Relaxed point defects in SnSiO3 (P2/c)

Each is one defect in a periodic cell, named by the atoms that it adds and removes. Nearby atoms may have rearranged, and its site needn't be the most stable one. Unless it was free, the lattice is the bulk crystal's, which may come from another functional.

Cl in place of one O atom (ClO71Si24Sn24, charge +1), loosely relaxed in r2SCAN:
120
Lattice="6.6861 0 -11.2013 11.4933 -6.9642 -0.0922 -11.4933 -6.9642 0.0922" pbc="T T T"
O 6.703 -6.938 -11.197
O 8.579 -1.899 -11.028
O 8.668 -8.648 -10.879
O 10.925 -10.058 -10.777
O 10.937 -3.108 -10.786
Si 3.448 -11.707 -10.635
Si 3.43 -4.745 -10.632
Si 7.557 -0.894 -10.3
Sn 14.92 -8.222 -10.081
Si 7.702 -7.578 -10.095
O 14.183 -6.031 -10.082
O 12.816 -8.359 -9.97
Sn 3.43 -8.217 -9.984
O 2.69 -6.037 -9.975
O 1.323 -8.361 -9.873
O 3.927 -10.688 -9.469
Si 11.825 -9.553 -9.503
Cl -2.75 -6.341 -9.462
O 3.902 -3.716 -9.474
Si 0.334 -9.557 -9.413
Sn 12.144 -6.078 -9.372
O 8.484 -6.398 -9.349
Sn 0.663 -6.08 -9.252
Sn 6.966 -10.649 -9.201
Sn 6.998 -3.919 -9.193
O 6.829 -1.645 -9.079
O 6.846 -8.49 -9.013
O 1.132 -10.798 -8.735
O 1.134 -3.82 -8.722
O 10.751 -8.882 -8.462
O -0.746 -8.886 -8.379
O 8.859 -10.77 -7.958
O 8.862 -3.789 -8.04
O 3.174 -8.556 -7.786
O 3.178 -1.597 -7.788
Sn 2.999 -10.749 -7.544
O 13.01 -6.474 -7.54
Sn 9.409 -6.044 -7.531
Sn 2.992 -3.789 -7.544
Si 9.687 -9.499 -7.39
O 1.531 -6.448 -7.414
O 6.053 -10.646 -7.299
Si -1.812 -9.504 -7.308
O 6.106 -3.659 -7.26
O 8.72 -8.273 -6.95
O -2.791 -8.287 -6.843
Sn 6.609 -8.118 -6.792
Si 13.836 -7.626 -6.809
O 7.353 -5.958 -6.811
Sn -2.013 -5.922 -6.788
Sn -4.911 -8.218 -6.741
Si 2.353 -7.62 -6.706
O -4.11 -5.953 -6.613
Si 6.548 -11.636 -6.123
Si 6.588 -4.7 -6.112
O -0.92 -9.993 -6.023
O -0.912 -3.034 -6.017
O 1.389 -8.668 -5.891
O 1.401 -1.725 -5.888
O 14.858 -6.967 -5.742
O 3.387 -6.98 -5.639
O 5.29 -12.189 -5.271
O 5.335 -5.258 -5.244
O 7.547 -10.774 -5.147
O 7.601 -3.861 -5.136
Si 0.106 -9.178 -5.035
Si 0.116 -2.225 -5.032
O 10.86 -7.903 -4.464
Si 4.351 -6.35 -4.505
Sn 11.62 -5.712 -4.498
O -0.657 -7.892 -4.381
Si -7.172 -6.315 -4.433
O 9.505 -5.56 -4.37
O -1.984 -5.465 -4.413
Sn 0.209 -5.688 -4.254
O 0.572 -10.216 -3.877
Si 8.512 -4.381 -3.877
O 0.542 -3.28 -3.869
Sn 8.784 -7.818 -3.832
O 5.142 -7.524 -3.768
Si -3.009 -4.338 -3.817
Sn 3.692 -10.116 -3.669
O -6.376 -7.478 -3.68
Sn 3.746 -3.233 -3.719
Sn -2.685 -7.964 -3.6
O 3.447 -12.342 -3.488
O 3.481 -5.43 -3.452
O -2.189 -10.098 -3.102
O -2.226 -3.105 -3.121
O -4.03 -5.057 -2.762
O 7.461 -5.065 -2.829
O 5.558 -10.132 -2.492
O 5.583 -3.165 -2.502
O -0.159 -12.356 -2.182
O -0.204 -5.357 -2.158
O 9.604 -7.451 -1.991
Sn -0.262 -10.164 -1.924
Sn -5.483 -7.855 -1.854
Sn 6.041 -7.882 -1.938
Sn -0.403 -3.148 -1.942
O -1.783 -7.493 -1.821
Si 6.364 -4.407 -1.804
O 2.845 -3.352 -1.792
O 2.75 -10.221 -1.727
Si -5.142 -4.415 -1.731
O 5.358 -5.602 -1.376
Si 10.434 -6.315 -1.253
Sn -8.274 -5.725 -1.262
O -6.152 -5.618 -1.323
O 4.016 -7.939 -1.218
Sn 3.248 -5.744 -1.246
O -7.514 -7.96 -1.128
Si -1.009 -6.314 -1.076
Si 3.238 -9.205 -0.555
Si 3.263 -2.321 -0.621
O -4.256 -10.876 -0.416
O -4.282 -3.936 -0.422
O -1.956 -12.219 -0.302
O -1.979 -5.255 -0.297
O -0.08 -0.116 -0.104

Cl in place of one O atom (ClO71Si24Sn24, charge -1), loosely relaxed in r2SCAN:
120
Lattice="6.6861 0 -11.2013 11.4933 -6.9642 -0.0922 -11.4933 -6.9642 0.0922" pbc="T T T"
O 8.642 -8.714 -10.879
O 10.936 -10.061 -10.765
Si 3.459 -4.808 -10.681
O 10.959 -3.158 -10.732
O 8.616 -1.857 -10.732
Si 3.511 -11.772 -10.624
Si 7.033 -1.497 -10.301
Sn 14.935 -8.226 -10.113
Si 7.734 -7.574 -10.109
O 14.228 -6.088 -10.078
O 12.828 -8.374 -9.974
O 2.762 -6.113 -10.026
O 1.438 -8.467 -9.892
Sn 3.545 -8.303 -9.932
Cl -2.585 -5.951 -9.682
Si 11.846 -9.572 -9.496
O 8.634 -6.431 -9.463
O 3.987 -3.81 -9.501
O 3.917 -10.73 -9.448
Si 0.401 -9.611 -9.396
Sn 12.149 -6.114 -9.365
Sn 6.506 -4.058 -9.409
Sn 0.726 -6.172 -9.284
Sn 6.975 -10.655 -9.175
O 6.879 -8.414 -8.98
O -4.846 -7.753 -8.793
O 1.176 -10.857 -8.703
O 1.182 -3.84 -8.747
O -0.62 -8.875 -8.359
O 10.807 -8.888 -8.435
O 8.872 -3.73 -8.096
O 8.819 -10.645 -7.924
O 3.181 -1.631 -7.805
O 3.214 -8.619 -7.725
Sn 9.393 -5.801 -7.652
O 13.059 -6.485 -7.553
Sn 3.039 -10.816 -7.501
Sn 3.019 -3.817 -7.541
Si -1.799 -9.459 -7.375
Si 9.699 -9.419 -7.356
O 1.635 -6.48 -7.449
O 6.032 -10.621 -7.26
Sn -2.038 -5.926 -7.25
O 6.018 -3.575 -7.33
O -2.723 -8.183 -6.982
O 8.779 -8.171 -6.911
O 7.355 -5.88 -6.87
Sn -4.874 -8.065 -6.775
Sn 6.679 -8.013 -6.802
Si 13.873 -7.641 -6.817
Si 2.388 -7.652 -6.672
O -4.055 -5.884 -6.689
Si 6.551 -4.619 -6.21
Si 6.599 -11.619 -6.127
O -0.96 -9.95 -6.034
O -0.906 -2.987 -5.988
O 1.379 -8.667 -5.87
O 1.417 -1.689 -5.864
O 3.43 -0.023 -5.689
O 3.38 -6.991 -5.58
O 5.389 -12.262 -5.26
O 5.315 -5.229 -5.33
O 7.567 -3.826 -5.194
O 7.571 -10.781 -5.108
Si 0.079 -9.182 -5.038
Si 0.138 -2.205 -5.006
Si 4.377 -6.297 -4.508
Sn 11.56 -5.723 -4.52
O -0.661 -7.895 -4.362
O 10.875 -7.904 -4.398
Si -7.143 -6.323 -4.442
Sn 0.08 -5.747 -4.418
O 9.449 -5.569 -4.417
O -2.039 -5.562 -4.236
O 0.524 -10.237 -3.886
Si 8.461 -4.378 -3.938
O 0.596 -3.269 -3.875
Sn 8.762 -7.861 -3.843
O 5.193 -7.445 -3.758
Si -3.038 -4.377 -3.757
O 3.453 -12.299 -3.575
Sn 3.645 -10.134 -3.644
Sn -2.718 -7.887 -3.64
O -6.475 -7.482 -3.568
Sn 3.672 -3.172 -3.592
O 3.524 -5.379 -3.435
O -2.23 -10.121 -3.132
O -2.225 -3.147 -3.083
O 7.391 -5.055 -2.9
O -4.116 -5.065 -2.73
O 5.513 -10.136 -2.455
O 5.551 -3.162 -2.407
O -0.21 -12.418 -2.206
O -0.131 -5.438 -2.214
O 9.445 -7.407 -1.982
Sn -0.339 -3.237 -1.96
Sn -0.356 -10.217 -1.939
Sn 6.027 -7.891 -1.927
Sn -5.521 -7.868 -1.765
O -1.801 -7.527 -1.83
Si 6.365 -4.425 -1.792
O 2.738 -10.269 -1.709
Si -5.218 -4.434 -1.689
O 2.758 -3.296 -1.666
Sn -8.404 -5.86 -1.301
O -6.251 -5.61 -1.267
O 5.369 -5.62 -1.334
O 3.984 -7.966 -1.224
Si 10.452 -6.421 -1.242
Sn 3.248 -5.756 -1.22
Si -0.972 -6.358 -1.132
O -7.522 -7.98 -0.971
Si 3.224 -9.245 -0.547
O -4.171 -10.956 -0.439
O -1.959 -5.257 -0.402
O -4.308 -3.982 -0.393
Si 3.186 -2.311 -0.437
O -0.04 -0.362 -0.264
O -1.851 -12.298 -0.208
O 0.038 -6.986 -0.04

Cl in place of one O atom (ClO71Si24Sn24, atomic moments summing to 0.5 μB), loosely relaxed in r2SCAN:
120
Lattice="6.6861 0 -11.2013 11.4933 -6.9642 -0.0922 -11.4933 -6.9642 0.0922" pbc="T T T"
O 6.694 -6.932 -11.184
O 8.575 -1.88 -11.044
O 8.65 -8.671 -10.876
O 10.919 -3.107 -10.789
Si 3.421 -11.71 -10.657
O 10.91 -10.07 -10.737
Si 3.39 -4.76 -10.596
Si -3.917 -7.822 -10.212
Sn 14.943 -8.257 -10.058
Si 7.709 -7.573 -10.099
O 14.191 -6.044 -10.089
O 12.841 -8.392 -9.975
Sn 3.43 -8.234 -9.983
O 1.33 -8.384 -9.893
O 2.654 -6.039 -9.918
O 3.868 -10.663 -9.502
Si 11.832 -9.56 -9.482
O 3.869 -3.713 -9.453
Si 0.328 -9.566 -9.426
Cl -2.746 -6.352 -9.411
O 8.528 -6.402 -9.385
Sn 12.149 -6.098 -9.394
Sn 7.049 -10.657 -9.194
Sn 0.619 -6.1 -9.233
Sn 7.021 -3.88 -9.227
O 6.85 -1.632 -9.09
O 6.869 -8.471 -8.993
O 1.11 -10.81 -8.738
O 1.117 -3.83 -8.683
O -0.733 -8.874 -8.386
O 10.786 -8.849 -8.44
O 8.879 -3.778 -8.08
O 8.873 -10.712 -7.965
O 3.165 -8.572 -7.796
O 3.176 -1.61 -7.769
Sn 2.982 -10.772 -7.562
O 13.022 -6.476 -7.554
Sn 9.445 -6.032 -7.564
Sn 2.968 -3.795 -7.514
Si 9.712 -9.471 -7.375
O 1.484 -6.494 -7.403
O 6.075 -10.662 -7.322
Si -1.794 -9.51 -7.319
O 6.136 -3.645 -7.303
O 8.757 -8.233 -6.936
O 7.391 -5.952 -6.874
O -2.759 -8.308 -6.803
Sn 6.644 -8.103 -6.792
Si 13.835 -7.624 -6.803
Sn -4.854 -8.162 -6.745
Si 2.345 -7.643 -6.712
O -4.062 -5.952 -6.581
Sn -1.89 -5.91 -6.561
Si 6.628 -4.694 -6.172
Si 6.564 -11.641 -6.135
O -0.884 -10.048 -6.065
O -0.909 -3.027 -5.999
O 1.416 -8.708 -5.877
O 1.394 -1.715 -5.886
O 3.396 -6.971 -5.68
O 14.856 -6.96 -5.739
O 5.288 -12.185 -5.299
O 5.387 -5.299 -5.336
O 7.626 -3.866 -5.175
O 7.524 -10.763 -5.136
Si 0.102 -9.211 -5.056
Si 0.134 -2.248 -5.003
Si 4.368 -6.317 -4.564
O -0.693 -7.917 -4.47
Sn 11.604 -5.726 -4.478
O 10.862 -7.927 -4.432
Si -7.168 -6.297 -4.439
O -2.124 -5.575 -4.382
O 9.493 -5.573 -4.367
Sn 0.637 -5.96 -4.012
O 0.547 -10.229 -3.876
Si 8.504 -4.382 -3.889
Sn 8.782 -7.849 -3.822
O 5.089 -7.489 -3.754
Si -3.049 -4.369 -3.805
O 0.619 -3.267 -3.842
Sn 3.693 -10.075 -3.653
O -6.363 -7.447 -3.676
Sn 3.741 -3.136 -3.731
Sn -2.689 -7.891 -3.624
O 3.542 -5.303 -3.574
O 3.452 -12.319 -3.501
O -2.201 -10.109 -3.103
O -2.23 -3.134 -3.148
O 7.42 -5.056 -2.868
O -4.081 -5.04 -2.728
O 5.535 -10.107 -2.464
O 5.579 -3.132 -2.512
O -0.175 -12.355 -2.184
O -0.282 -5.288 -2.111
O 9.574 -7.438 -1.975
Sn -0.396 -3.13 -1.973
Sn -0.313 -10.141 -1.932
Sn 6.011 -7.798 -1.917
Sn -5.487 -7.841 -1.842
O -1.743 -7.489 -1.847
Si 6.315 -4.412 -1.838
O 2.833 -3.352 -1.809
O 2.768 -10.242 -1.707
Si -5.183 -4.395 -1.699
Sn 3.094 -5.786 -1.41
O 5.292 -5.604 -1.449
Sn -8.318 -5.718 -1.278
O -6.199 -5.595 -1.296
O 4.017 -7.948 -1.174
Si 10.422 -6.308 -1.25
O -7.517 -7.968 -1.141
Si -1.027 -6.301 -1.055
Si 3.254 -2.326 -0.634
Si 3.238 -9.218 -0.534
O -4.305 -10.914 -0.438
O -4.316 -3.942 -0.384
O -1.969 -12.2 -0.312
O -2.033 -5.31 -0.242
O -0.085 -0.089 -0.094

Cl in place of one O atom (ClO71Si24Sn24, charge +1), relaxed in HSE06:
120
Lattice="6.6861 0 -11.2013 11.4933 -6.9642 -0.0922 -11.4933 -6.9642 0.0922" pbc="T T T"
O 6.704 -6.939 -11.199
O 8.578 -1.89 -11.038
O 8.663 -8.648 -10.889
O 10.921 -10.048 -10.773
O 10.931 -3.095 -10.783
Si 3.451 -11.711 -10.632
Si 3.429 -4.751 -10.627
Si 7.564 -0.886 -10.303
Sn 14.909 -8.222 -10.08
Si 7.704 -7.579 -10.101
O 14.19 -6.032 -10.075
O 12.812 -8.354 -9.968
Sn 3.417 -8.212 -9.988
O 2.687 -6.036 -9.967
O 1.317 -8.356 -9.874
O 3.923 -10.688 -9.471
Si 11.824 -9.547 -9.502
Cl -2.756 -6.335 -9.479
O 3.897 -3.719 -9.474
Si 0.332 -9.552 -9.415
O 8.488 -6.402 -9.359
Sn 12.157 -6.075 -9.363
Sn 6.974 -10.645 -9.19
Sn 0.664 -6.079 -9.235
Sn 7.006 -3.907 -9.188
O 6.837 -1.637 -9.085
O 6.856 -8.483 -9.011
O 1.132 -10.789 -8.741
O 1.131 -3.813 -8.725
O 10.753 -8.881 -8.462
O -0.744 -8.887 -8.38
O 8.863 -3.776 -8.036
O 8.862 -10.758 -7.948
O 3.164 -8.547 -7.784
O 3.171 -1.59 -7.783
Sn 2.995 -10.739 -7.551
O 13.004 -6.473 -7.529
Sn 9.401 -6.037 -7.543
Sn 2.985 -3.779 -7.548
Si 9.692 -9.491 -7.388
O 1.525 -6.448 -7.405
O 6.053 -10.647 -7.298
Si -1.807 -9.497 -7.306
O 6.112 -3.656 -7.26
O 8.73 -8.264 -6.952
O -2.786 -8.283 -6.844
Sn 6.624 -8.115 -6.781
Si 13.834 -7.623 -6.803
O 7.347 -5.958 -6.819
Sn -2.034 -5.907 -6.807
Sn -4.894 -8.213 -6.739
Si 2.348 -7.617 -6.7
O -4.116 -5.948 -6.617
Si 6.545 -11.635 -6.124
Si 6.587 -4.702 -6.117
O -0.915 -9.983 -6.024
O -0.907 -3.019 -6.017
O 1.392 -8.664 -5.88
O 1.403 -1.717 -5.874
O 14.858 -6.965 -5.742
O 3.388 -6.98 -5.639
O 5.287 -12.192 -5.279
O 5.335 -5.267 -5.257
O 7.541 -10.78 -5.144
O 7.597 -3.872 -5.136
Si 0.107 -9.173 -5.032
Si 0.116 -2.22 -5.024
O 10.864 -7.899 -4.457
Si 4.354 -6.355 -4.51
Sn 11.605 -5.714 -4.504
O -0.657 -7.895 -4.374
Si -7.166 -6.32 -4.438
O 9.498 -5.563 -4.369
O -1.987 -5.458 -4.422
Sn 0.204 -5.693 -4.262
O 0.566 -10.216 -3.88
Si 8.507 -4.386 -3.879
O 0.535 -3.277 -3.865
Sn 8.794 -7.82 -3.826
O 5.148 -7.527 -3.778
Si -3.014 -4.341 -3.819
Sn 3.691 -10.125 -3.664
O -6.368 -7.481 -3.69
Sn 3.75 -3.246 -3.707
Sn -2.67 -7.972 -3.592
O 3.455 -12.35 -3.494
O 3.492 -5.438 -3.454
O -2.192 -10.106 -3.108
O -2.229 -3.109 -3.127
O -4.03 -5.056 -2.764
O 7.461 -5.065 -2.83
O 5.554 -10.146 -2.486
O 5.583 -3.177 -2.496
O -0.166 -12.361 -2.181
O -0.217 -5.365 -2.158
O 9.598 -7.448 -1.983
Sn -0.263 -10.171 -1.931
Sn -5.488 -7.859 -1.862
Sn 6.031 -7.889 -1.945
Sn -0.414 -3.155 -1.949
O -1.787 -7.5 -1.81
Si 6.366 -4.415 -1.803
O 2.845 -3.354 -1.789
O 2.755 -10.224 -1.725
Si -5.137 -4.423 -1.731
O 5.365 -5.611 -1.377
Sn -8.259 -5.729 -1.262
O -6.144 -5.625 -1.325
O 4.013 -7.944 -1.226
Si 10.433 -6.316 -1.249
Sn 3.261 -5.747 -1.243
O -7.516 -7.961 -1.138
Si -1.014 -6.32 -1.072
Si 3.237 -9.205 -0.558
Si 3.263 -2.318 -0.627
O -4.251 -10.891 -0.418
O -4.277 -3.949 -0.424
O -1.951 -12.225 -0.29
O -1.978 -5.265 -0.284
O -0.075 -0.116 -0.106

Cl in place of one O atom (ClO71Si24Sn24, atomic moments summing to 0.5 μB), loosely relaxed in HSE06:
120
Lattice="6.6861 0 -11.2013 11.4933 -6.9642 -0.0922 -11.4933 -6.9642 0.0922" pbc="T T T"
O 6.694 -6.936 -11.181
O 8.575 -1.87 -11.06
O 8.647 -8.666 -10.892
O 10.914 -3.095 -10.788
Si 3.425 -11.711 -10.656
O 10.908 -10.05 -10.736
Si 3.388 -4.761 -10.592
Si -3.906 -7.814 -10.213
Sn 14.937 -8.249 -10.061
Si 7.713 -7.575 -10.103
O 14.195 -6.039 -10.084
O 12.839 -8.382 -9.975
Sn 3.415 -8.221 -9.987
O 1.318 -8.377 -9.893
O 2.652 -6.036 -9.913
O 3.87 -10.662 -9.508
Si 11.832 -9.547 -9.483
O 3.862 -3.712 -9.454
Si 0.323 -9.56 -9.426
O 8.538 -6.406 -9.398
Cl -2.734 -6.344 -9.428
Sn 12.159 -6.093 -9.384
Sn 7.066 -10.65 -9.186
Sn 0.625 -6.095 -9.213
Sn 7.021 -3.86 -9.222
O 6.859 -1.618 -9.092
O 6.879 -8.466 -8.994
O 1.11 -10.802 -8.746
O 1.113 -3.819 -8.69
O -0.734 -8.876 -8.383
O 10.79 -8.843 -8.438
O 8.878 -3.765 -8.071
O 8.874 -10.691 -7.954
O 3.161 -8.566 -7.795
O 3.17 -1.601 -7.768
Sn 2.982 -10.761 -7.575
Sn 9.433 -6.023 -7.577
O 13.022 -6.469 -7.545
Sn 2.962 -3.78 -7.518
Si 9.719 -9.455 -7.371
O 1.491 -6.491 -7.391
O 6.071 -10.666 -7.33
Si -1.791 -9.502 -7.312
O 6.131 -3.649 -7.304
O 8.769 -8.217 -6.935
O 7.384 -5.95 -6.887
O -2.751 -8.303 -6.795
Sn 6.66 -8.096 -6.79
Si 13.831 -7.62 -6.799
Sn -4.841 -8.148 -6.74
Si 2.347 -7.643 -6.707
O -4.072 -5.943 -6.592
Sn -1.903 -5.884 -6.551
Si 6.625 -4.696 -6.179
Si 6.555 -11.639 -6.139
O -0.879 -10.034 -6.061
O -0.906 -3.015 -5.999
O 1.421 -8.704 -5.866
O 1.393 -1.707 -5.879
O 3.393 -6.973 -5.672
O 14.851 -6.962 -5.734
O 5.38 -5.306 -5.353
O 5.275 -12.187 -5.314
O 7.62 -3.88 -5.175
O 7.502 -10.755 -5.133
Si 0.109 -9.213 -5.048
Si 0.135 -2.243 -4.998
Si 4.376 -6.323 -4.566
Sn 11.585 -5.738 -4.489
O -0.674 -7.922 -4.444
O 10.863 -7.925 -4.43
Si -7.167 -6.298 -4.444
O -2.167 -5.581 -4.409
O 9.482 -5.584 -4.372
Sn 0.676 -6.022 -3.976
O 0.551 -10.238 -3.877
Si 8.499 -4.393 -3.893
Sn 8.789 -7.86 -3.817
O 5.107 -7.494 -3.768
Si -3.069 -4.373 -3.815
O 0.623 -3.251 -3.838
O -6.36 -7.446 -3.686
Sn 3.743 -3.152 -3.725
Sn 3.695 -10.086 -3.644
Sn -2.673 -7.893 -3.621
O 3.545 -5.32 -3.57
O 3.456 -12.326 -3.501
O -2.236 -3.148 -3.162
O -2.199 -10.123 -3.114
O 7.418 -5.059 -2.868
O -4.091 -5.035 -2.73
O 5.528 -10.119 -2.456
O 5.575 -3.144 -2.506
O -0.18 -12.367 -2.186
O -0.282 -5.317 -2.108
O 9.566 -7.439 -1.969
Sn -0.405 -3.159 -1.988
Sn -0.315 -10.157 -1.94
Sn -5.493 -7.842 -1.852
Sn 6.008 -7.802 -1.927
O -1.761 -7.503 -1.826
Si 6.319 -4.418 -1.836
O 2.84 -3.355 -1.808
O 2.772 -10.247 -1.702
Si -5.185 -4.4 -1.694
Sn 3.118 -5.787 -1.398
O 5.301 -5.612 -1.441
Sn -8.307 -5.723 -1.276
O -6.197 -5.599 -1.286
O -7.52 -7.969 -1.158
O 4.011 -7.948 -1.193
Si 10.42 -6.313 -1.248
Si -1.036 -6.314 -1.045
Si 3.256 -2.322 -0.641
Si 3.237 -9.213 -0.54
O -4.298 -10.922 -0.442
O -4.313 -3.95 -0.385
O -1.962 -12.206 -0.303
O -2.033 -5.317 -0.23
O -0.08 -0.089 -0.096

Cl in place of one O atom (ClO71Si24Sn24, charge -1), loosely relaxed in HSE06:
120
Lattice="6.6861 0 -11.2013 11.4933 -6.9642 -0.0922 -11.4933 -6.9642 0.0922" pbc="T T T"
O 8.643 -8.697 -10.891
O 10.936 -10.038 -10.763
O 8.608 -1.852 -10.75
Si 3.459 -4.817 -10.68
O 10.95 -3.141 -10.724
Si 3.51 -11.775 -10.622
Si 7.026 -1.509 -10.307
Sn 14.925 -8.207 -10.107
Si 7.737 -7.563 -10.115
O 14.228 -6.086 -10.07
O 12.821 -8.355 -9.974
O 2.767 -6.113 -10.01
O 1.432 -8.458 -9.892
Sn 3.53 -8.296 -9.935
Cl -2.576 -5.933 -9.684
O 3.919 -10.73 -9.455
Si 11.848 -9.557 -9.496
O 8.635 -6.417 -9.478
O 4.001 -3.82 -9.511
Si 0.399 -9.6 -9.395
Sn 12.154 -6.104 -9.352
Sn 6.472 -4 -9.43
Sn 0.732 -6.165 -9.265
Sn 6.992 -10.644 -9.167
O 6.887 -8.4 -8.985
O -4.807 -7.747 -8.813
O 1.186 -3.821 -8.752
O 1.176 -10.846 -8.707
O -0.611 -8.866 -8.351
O 10.806 -8.887 -8.434
O 8.885 -3.709 -8.078
O 8.825 -10.634 -7.916
O 3.165 -1.622 -7.804
O 3.211 -8.611 -7.724
Sn 9.383 -5.772 -7.662
Sn 3.042 -10.803 -7.511
O 13.047 -6.481 -7.539
Sn 3.023 -3.799 -7.549
Si -1.784 -9.443 -7.362
Si 9.705 -9.413 -7.35
O 1.628 -6.483 -7.431
O 6.038 -10.625 -7.258
Sn -2.036 -5.91 -7.251
O 6 -3.586 -7.339
O -2.701 -8.169 -6.967
O 8.783 -8.173 -6.903
O 7.343 -5.875 -6.898
Sn -4.855 -8.055 -6.807
Sn 6.697 -8.008 -6.799
Si 13.864 -7.637 -6.811
Si 2.39 -7.652 -6.666
O -4.048 -5.879 -6.698
Si 6.541 -4.622 -6.223
Si 6.601 -11.624 -6.129
O -0.944 -9.938 -6.028
O -0.901 -2.978 -5.986
O 1.392 -8.667 -5.855
O 1.416 -1.689 -5.857
O 3.423 -0.021 -5.688
O 3.385 -6.998 -5.576
O 5.387 -12.276 -5.277
O 5.309 -5.238 -5.344
O 7.559 -3.846 -5.199
O 7.57 -10.797 -5.102
Si 0.091 -9.179 -5.026
Si 0.138 -2.204 -4.998
Si 4.382 -6.304 -4.51
Sn 11.536 -5.734 -4.525
O -0.651 -7.894 -4.356
O 10.874 -7.903 -4.398
Si -7.143 -6.328 -4.448
Sn 0.061 -5.751 -4.42
O 9.434 -5.584 -4.417
O -2.051 -5.577 -4.234
O 0.532 -10.229 -3.875
Si 8.45 -4.391 -3.942
O 0.595 -3.26 -3.866
Sn 8.771 -7.876 -3.836
O 5.206 -7.446 -3.765
Si -3.041 -4.39 -3.754
O 3.457 -12.307 -3.579
Sn 3.651 -10.145 -3.636
Sn -2.71 -7.903 -3.638
O -6.476 -7.49 -3.58
Sn 3.674 -3.188 -3.584
O 3.533 -5.39 -3.435
O -2.232 -10.14 -3.144
O -2.219 -3.166 -3.086
O 7.384 -5.058 -2.9
O -4.119 -5.067 -2.727
O 5.515 -10.143 -2.446
O 5.549 -3.174 -2.401
O -0.216 -12.435 -2.203
O -0.139 -5.451 -2.214
O 9.443 -7.424 -1.979
Sn -0.342 -3.251 -1.962
Sn -0.367 -10.238 -1.943
Sn 6.022 -7.897 -1.932
Sn -5.537 -7.868 -1.779
O -1.8 -7.542 -1.825
Si 6.365 -4.432 -1.789
O 2.744 -10.263 -1.704
Si -5.216 -4.441 -1.684
O 2.762 -3.306 -1.66
Sn -8.401 -5.858 -1.296
O -6.248 -5.615 -1.263
O 5.376 -5.627 -1.33
O 3.984 -7.963 -1.234
Si 10.447 -6.436 -1.239
Sn 3.262 -5.76 -1.216
Si -0.977 -6.368 -1.134
O -7.534 -7.983 -0.986
Si 3.226 -9.235 -0.55
O -4.17 -10.966 -0.44
O -1.966 -5.274 -0.402
O -4.305 -3.997 -0.391
Si 3.184 -2.309 -0.444
O -0.046 -0.376 -0.261
O -1.86 -12.315 -0.208
O 0.036 -6.979 -0.039

Al in place of one Sn atom (AlO72Si24Sn23, charge -1), loosely relaxed in r2SCAN:
120
Lattice="6.6861 0 -11.2013 11.4933 -6.9642 -0.0922 -11.4933 -6.9642 0.0922" pbc="T T T"
O 6.749 -13.849 -11.154
O 6.629 -7.023 -11.126
O 8.628 -8.723 -10.857
O 10.943 -3.098 -10.78
O 8.705 -1.664 -10.848
Si 3.473 -11.731 -10.659
O 10.935 -10.049 -10.747
Si 3.421 -4.778 -10.622
O 14.187 -6.07 -10.162
Sn 14.929 -8.255 -10.112
Si 7.659 -7.656 -10.067
Sn 3.364 -8.117 -10.041
Si -3.766 -7.576 -9.964
O 12.817 -8.374 -9.886
O 2.635 -6.035 -9.937
O 1.285 -8.337 -9.847
O 4.026 -10.794 -9.45
Si 11.82 -9.576 -9.453
O 3.923 -3.754 -9.463
Si 0.344 -9.573 -9.403
Sn 12.171 -6.083 -9.382
Sn 6.775 -10.714 -9.275
O 8.476 -6.501 -9.33
O -2.959 -6.457 -9.155
Sn 0.5 -6.097 -9.212
Sn 7.016 -3.767 -9.248
O 6.799 -8.576 -8.989
O 6.854 -1.563 -9.027
O 1.197 -10.806 -8.779
O 1.123 -3.854 -8.682
O 10.729 -8.946 -8.411
O -0.725 -8.953 -8.343
O 8.904 -3.885 -8.078
O 8.935 -10.907 -7.977
O 3.231 -8.548 -7.81
O 3.241 -1.581 -7.789
O 13.152 -6.388 -7.592
Al -2.421 -5.78 -7.606
Sn 3.032 -10.764 -7.543
Sn 9.369 -6.087 -7.525
Sn 3.024 -3.772 -7.532
O 1.504 -6.542 -7.444
O 6.088 -10.668 -7.28
Si -1.803 -9.597 -7.293
Si 9.689 -9.612 -7.338
O 6.119 -3.707 -7.313
O 8.671 -8.428 -6.924
O -2.801 -8.436 -6.822
Si 13.891 -7.585 -6.835
O 7.334 -6.036 -6.783
Sn -4.835 -8.197 -6.702
Sn 6.593 -8.214 -6.744
Si 2.373 -7.671 -6.714
O -4.028 -5.945 -6.717
Si 6.632 -11.683 -6.133
O -0.869 -10.136 -6.05
Si 6.575 -4.739 -6.145
O 1.421 -8.773 -5.96
O 1.359 -1.646 -6.007
O -0.878 -3.049 -5.944
O 3.343 -6.988 -5.615
Sn -0.304 -5.732 -5.595
O -8.122 -6.963 -5.519
O 5.378 -12.265 -5.288
O 5.288 -5.267 -5.3
O 7.58 -3.909 -5.157
O 7.593 -10.799 -5.144
Si 0.089 -9.187 -5.103
Si 0.174 -2.167 -5.019
O -0.713 -7.833 -4.727
O 10.853 -7.848 -4.514
Si 4.304 -6.306 -4.499
Sn 11.565 -5.676 -4.45
Si -7.123 -6.33 -4.412
O 9.47 -5.574 -4.314
O -2.061 -5.575 -4.223
Si 8.476 -4.376 -3.864
O 0.533 -10.071 -3.825
Sn -2.631 -7.672 -3.751
Si -2.985 -4.34 -3.775
O 0.815 -3.045 -3.832
Sn 8.841 -7.89 -3.698
O -6.352 -7.507 -3.668
O 5.092 -7.462 -3.724
Sn 3.479 -3.179 -3.69
Sn 3.675 -10.137 -3.619
O 3.521 -12.349 -3.45
O 3.449 -5.367 -3.447
O -2.133 -3.11 -3.154
O -2.223 -10.099 -3.111
O 7.389 -5.031 -2.824
O -4.066 -4.969 -2.718
O 5.541 -10.073 -2.434
O 5.524 -3.12 -2.425
O -0.106 -12.331 -2.173
O -1.6 -7.466 -1.96
Sn -0.424 -10.06 -1.932
Sn -5.439 -7.939 -1.882
Sn 5.998 -7.818 -1.907
O 9.749 -7.472 -1.901
O 0.003 -5.282 -1.946
Sn -0.167 -3.219 -1.93
Si 6.319 -4.37 -1.774
O 2.778 -10.247 -1.698
Si -5.163 -4.362 -1.674
O 2.73 -3.265 -1.683
O -6.154 -5.564 -1.252
O 5.308 -5.565 -1.34
O 3.973 -7.921 -1.162
Si 10.561 -6.299 -1.19
Sn -8.238 -5.745 -1.154
Sn 3.166 -5.725 -1.246
O -7.48 -7.933 -1.13
Si -0.921 -6.285 -1.096
Si 3.226 -9.22 -0.526
Si 3.253 -2.231 -0.542
O -4.254 -10.873 -0.392
O -4.281 -3.9 -0.367
O -1.942 -12.209 -0.344
O -2.05 -5.371 -0.302
